Relaxed structures: Fm-3m Co(111) on Fm-3m CoSi2(111)

7 cells of Co(111) on 3 of CoSi2(111), with [2-31] along [1-21]; the film is strained by −0.8% and −0.8% in the plane and +0.9% along its normal. The learned potential PET-MAD placed the film on the substrate, for up to three pairs of terminations. DFT then relaxed up to 6 Å on each side of the interface, with the rest of the substrate held and the rest of the film rigid, and the same atoms of each slab alone.

The interface (Co54Si24), relaxed in r2SCAN+rVV10:
78
Lattice="0 6.5009 0 -5.6299 -3.2504 0 0 0 35.84" pbc="T T F"
Si -1.882 -1.083 6.697
Si -3.759 2.168 6.697
Si -0.005 2.168 6.697
Co -3.757 -0.002 7.314
Co -0.004 -0.002 7.314
Co -1.881 3.248 7.314
Si -3.757 -2.167 8.091
Si -1.88 1.083 8.091
Si -0.004 4.333 8.091
Si -3.756 0.002 9.614
Si -0.003 0.002 9.614
Si -1.879 3.252 9.614
Co -3.76 -2.167 10.387
Co -1.883 1.084 10.387
Co -0.007 4.334 10.387
Si -1.88 -1.083 11.154
Si -3.757 2.168 11.154
Si -0.004 2.168 11.154
Si -3.754 -2.156 12.676
Si -1.896 1.086 12.677
Si -0.006 4.326 12.676
Co -3.772 2.195 13.449
Co -0.028 2.147 13.45
Co -1.86 5.415 13.453
Si -3.764 0.002 14.093
Si -1.886 3.252 14.226
Si -0.009 0 14.254
Si -0.033 2.123 15.71
Si -3.778 2.208 15.709
Si -1.832 5.409 15.713
Co -3.757 -0.004 16.3
Co -1.881 3.246 16.586
Co -0.003 6.496 16.726
Si -3.713 -2.085 17.091
Si -5.582 0.997 17.09
Si -1.978 1.076 17.09
Co -3.76 -0.008 18.856
Co -2.953 2.332 18.939
Co -0.562 2.773 18.936
Co -2.137 4.624 18.94
Co -4.608 -2.349 19.11
Co -1.308 0.431 19.109
Co -5.365 1.899 19.11
Co -1.882 3.24 20.939
Co -3.471 -1.391 20.969
Co -5.099 0.432 20.967
Co -2.707 0.928 20.968
Co -0.281 1.396 21.042
Co -4.279 2.776 21.041
Co -1.086 5.55 21.042
Co -4.827 -0.939 23.036
Co -2.424 -0.474 23.037
Co -4.03 1.374 23.035
Co -1.628 1.846 23.026
Co -3.216 3.711 23.026
Co -0.807 4.154 23.025
Co -0.007 6.488 23.042
Co -4.563 -2.338 25.055
Co -3.759 -0.016 25.055
Co -1.346 0.448 25.055
Co -5.367 1.842 25.055
Co -2.955 2.306 25.055
Co -0.542 2.77 25.055
Co -2.15 4.628 25.055
Co -3.491 -1.409 27.094
Co -5.099 0.448 27.094
Co -2.687 0.913 27.094
Co -0.274 1.377 27.094
Co -4.295 2.77 27.094
Co -1.882 3.234 27.094
Co -1.078 5.556 27.094
Co -4.831 -0.945 29.133
Co -2.418 -0.48 29.133
Co -4.027 1.377 29.133
Co -1.614 1.841 29.133
Co -3.223 3.699 29.133
Co -0.81 4.163 29.133
Co -0.006 6.485 29.133

The strained slab of Fm-3m Co(111) alone (Co42), relaxed in r2SCAN+rVV10:
42
Lattice="0 6.5009 0 -5.6299 -3.2504 0 0 0 24" pbc="T T F"
Co -4.562 -2.323 6.981
Co -3.758 -0.001 6.981
Co -1.345 0.463 6.981
Co -5.366 1.856 6.981
Co -2.953 2.32 6.981
Co -0.541 2.785 6.981
Co -2.149 4.642 6.981
Co -3.489 -1.396 8.942
Co -5.098 0.462 8.942
Co -2.685 0.926 8.942
Co -0.272 1.391 8.942
Co -4.294 2.784 8.942
Co -1.881 3.248 8.942
Co -1.077 5.57 8.942
Co -4.835 -0.935 10.992
Co -2.422 -0.47 10.992
Co -0.01 -0.006 10.992
Co -4.031 1.387 10.992
Co -1.618 1.852 10.992
Co -3.227 3.709 10.992
Co -0.814 4.173 10.992
Co -4.563 -2.332 13.02
Co -3.759 -0.01 13.02
Co -1.346 0.454 13.02
Co -5.367 1.847 13.02
Co -2.954 2.312 13.02
Co -0.542 2.776 13.02
Co -2.15 4.633 13.02
Co -3.491 -1.403 15.059
Co -5.099 0.454 15.059
Co -2.686 0.919 15.059
Co -0.274 1.383 15.059
Co -4.295 2.776 15.059
Co -1.882 3.24 15.059
Co -1.078 5.562 15.059
Co -4.831 -0.939 17.099
Co -2.418 -0.474 17.099
Co -4.027 1.383 17.099
Co -1.614 1.847 17.099
Co -3.223 3.705 17.099
Co -0.81 4.169 17.099
Co -0.005 6.491 17.099
